Relaxed structures: Hf3TiIr12

One point defect at a time was put into Hf3TiIr12: Hf vacancy (site 2 of 2); Ir vacancy (site 4 of 5); C interstitial. The perfect cell has 32 atoms. Its lattice was held, and the atoms relaxed.

Hf3TiIr12 (P4/mmm), relaxed in r2SCAN:
{"group": "P4/mmm", "cell": {"a": 3.922, "c": 15.669}, "sites": [["Hf", "1a", 0, 0, 0], ["Hf", "2g", 0, 0, 0.2525], ["Ir", "1c", 0.5, 0.5, 0], ["Ir", "1d", 0.5, 0.5, 0.5], ["Ir", "2h", 0.5, 0.5, 0.2527], ["Ir", "4i", 0, 0.5, 0.1265], ["Ir", "4i", 0, 0.5, 0.3803], ["Ti", "1b", 0, 0, 0.5]]}

Hf3TiIr12 (P4/mmm), relaxed in PBEsol:
{"group": "P4/mmm", "cell": {"a": 3.904, "c": 15.593}, "sites": [["Hf", "1a", 0, 0, 0], ["Hf", "2g", 0, 0, 0.2526], ["Ir", "1c", 0.5, 0.5, 0], ["Ir", "1d", 0.5, 0.5, 0.5], ["Ir", "2h", 0.5, 0.5, 0.2528], ["Ir", "4i", 0, 0.5, 0.1266], ["Ir", "4i", 0, 0.5, 0.3803], ["Ti", "1b", 0, 0, 0.5]]}

A neutral Hf vacancy (site 2 of 2) in Hf3TiIr12 (P4/mmm), 32-atom cell, relaxed in r2SCAN:
{"group": "I4mm", "cell": {"a": 5.546, "c": 31.338}, "sites": [["Hf", "2a", 0, 0, 0.3732], ["Hf", "2a", 0, 0, 0.5054], ["Hf", "2a", 0, 0, 0.6262], ["Hf", "2a", 0, 0, 0.8743], ["Hf", "2a", 0, 0, 0.9992], ["Ir", "4b", 0, 0.5, 0.0016], ["Ir", "4b", 0, 0.5, 0.1265], ["Ir", "4b", 0, 0.5, 0.2483], ["Ir", "4b", 0, 0.5, 0.3736], ["Ir", "8c", 0.2372, 0.2372, 0.0665], ["Ir", "8c", 0.2372, 0.2372, 0.1869], ["Ir", "8c", 0.2491, 0.2491, 0.4379], ["Ir", "8c", 0.2498, 0.2498, 0.8086], ["Ti", "2a", 0, 0, 0.2518], ["Ti", "2a", 0, 0, 0.7439]]}

A neutral Hf vacancy (site 2 of 2) in Hf3TiIr12 (P4/mmm), 32-atom cell, relaxed in PBEsol:
{"group": "I4mm", "cell": {"a": 5.521, "c": 31.186}, "sites": [["Hf", "2a", 0, 0, 0.3733], ["Hf", "2a", 0, 0, 0.5051], ["Hf", "2a", 0, 0, 0.6262], ["Hf", "2a", 0, 0, 0.8742], ["Hf", "2a", 0, 0, 0.9995], ["Ir", "4b", 0, 0.5, 0.0016], ["Ir", "4b", 0, 0.5, 0.1265], ["Ir", "4b", 0, 0.5, 0.2483], ["Ir", "4b", 0, 0.5, 0.3736], ["Ir", "8c", 0.2379, 0.2379, 0.0665], ["Ir", "8c", 0.2379, 0.2379, 0.1869], ["Ir", "8c", 0.2492, 0.2492, 0.4379], ["Ir", "8c", 0.2499, 0.2499, 0.8086], ["Ti", "2a", 0, 0, 0.2512], ["Ti", "2a", 0, 0, 0.7442]]}

A neutral Ir vacancy (site 4 of 5) in Hf3TiIr12 (P4/mmm), 32-atom cell, relaxed in r2SCAN:
31
Lattice="-3.9218 3.9218 0 -3.9218 -3.9218 0 3.9218 0 15.6691" pbc="T T T"
Hf -3.922 -3.844 0.042
Hf -3.922 -0.078 0.042
Ir -5.823 1.961 0.025
Ir -2.02 1.961 0.025
Ir -5.883 0 1.981
Ir -1.961 0 1.981
Ir -3.922 1.961 1.982
Ir -1.901 -1.961 3.936
Hf -3.922 -0.083 3.912
Hf 0 0.083 3.912
Ir -2.021 1.961 3.936
Ir -3.922 -1.961 5.944
Ir -5.883 0 5.938
Ir -1.961 0 5.938
Ir -3.922 1.961 5.922
Ir -1.95 -1.961 7.818
Ti -3.922 0.008 7.834
Ti 0 -0.008 7.834
Ir -1.972 1.961 7.818
Ir 0 -1.961 9.718
Ir -1.961 0 9.71
Ir 1.961 0 9.71
Ir 0 1.961 9.7
Ir -1.964 -1.961 11.727
Hf -3.922 -0.006 11.718
Hf 0 0.006 11.718
Ir -1.958 1.961 11.727
Ir 0 -1.961 13.702
Ir -1.961 0 13.708
Ir 1.961 0 13.708
Ir 0 1.961 13.721

A neutral Ir vacancy (site 4 of 5) in Hf3TiIr12 (P4/mmm), 32-atom cell, relaxed in PBEsol:
31
Lattice="-3.9038 3.9038 0 -3.9038 -3.9038 0 3.9038 0 15.5932" pbc="T T T"
Hf -3.904 -3.823 0.049
Hf -3.904 -0.08 0.049
Ir -5.795 1.952 0.023
Ir -2.013 1.952 0.023
Ir -5.856 0 1.971
Ir -1.952 0 1.971
Ir -3.904 1.952 1.973
Ir -1.889 -1.952 3.92
Hf -3.904 -0.086 3.886
Hf 0 0.086 3.886
Ir -2.014 1.952 3.92
Ir -3.904 -1.952 5.915
Ir -5.856 0 5.907
Ir -1.952 0 5.907
Ir -3.904 1.952 5.894
Ir -1.942 -1.952 7.781
Ti -3.904 0.009 7.793
Ti 0 -0.009 7.793
Ir -1.962 1.952 7.781
Ir 0 -1.952 9.671
Ir -1.952 0 9.663
Ir 1.952 0 9.663
Ir 0 1.952 9.653
Ir -1.955 -1.952 11.668
Hf -3.904 -0.006 11.662
Hf 0 0.006 11.662
Ir -1.949 1.952 11.668
Ir 0 -1.952 13.636
Ir -1.952 0 13.644
Ir 1.952 0 13.644
Ir 0 1.952 13.654

A neutral C interstitial in Hf3TiIr12 (P4/mmm), 32-atom cell, relaxed in r2SCAN:
{"group": "I4mm", "cell": {"a": 5.546, "c": 31.338}, "sites": [["C", "2a", 0, 0, 0.065], ["Hf", "4b", 0, 0.5, 0.1312], ["Hf", "4b", 0, 0.5, 0.3749], ["Hf", "4b", 0, 0.5, 0.499], ["Ir", "2a", 0, 0, 0.1306], ["Ir", "2a", 0, 0, 0.2525], ["Ir", "2a", 0, 0, 0.3754], ["Ir", "2a", 0, 0, 0.5015], ["Ir", "2a", 0, 0, 0.6287], ["Ir", "2a", 0, 0, 0.7524], ["Ir", "2a", 0, 0, 0.8752], ["Ir", "2a", 0, 0, 0.9996], ["Ir", "8c", 0.2432, 0.2432, 0.5651], ["Ir", "8c", 0.2495, 0.2495, 0.6927], ["Ir", "8c", 0.2496, 0.2496, 0.4378], ["Ir", "8c", 0.25, 0.25, 0.3118], ["Ti", "4b", 0, 0.5, 0.2528]]}

A neutral C interstitial in Hf3TiIr12 (P4/mmm), 32-atom cell, relaxed in PBEsol:
{"group": "I4mm", "cell": {"a": 5.521, "c": 31.186}, "sites": [["C", "2a", 0, 0, 0.065], ["Hf", "4b", 0, 0.5, 0.131], ["Hf", "4b", 0, 0.5, 0.3749], ["Hf", "4b", 0, 0.5, 0.4991], ["Ir", "2a", 0, 0, 0.1307], ["Ir", "2a", 0, 0, 0.2525], ["Ir", "2a", 0, 0, 0.3753], ["Ir", "2a", 0, 0, 0.5014], ["Ir", "2a", 0, 0, 0.6288], ["Ir", "2a", 0, 0, 0.7524], ["Ir", "2a", 0, 0, 0.8752], ["Ir", "2a", 0, 0, 0.9994], ["Ir", "8c", 0.2428, 0.2428, 0.5651], ["Ir", "8c", 0.2494, 0.2494, 0.6928], ["Ir", "8c", 0.2495, 0.2495, 0.4378], ["Ir", "8c", 0.25, 0.25, 0.3118], ["Ti", "4b", 0, 0.5, 0.2528]]}
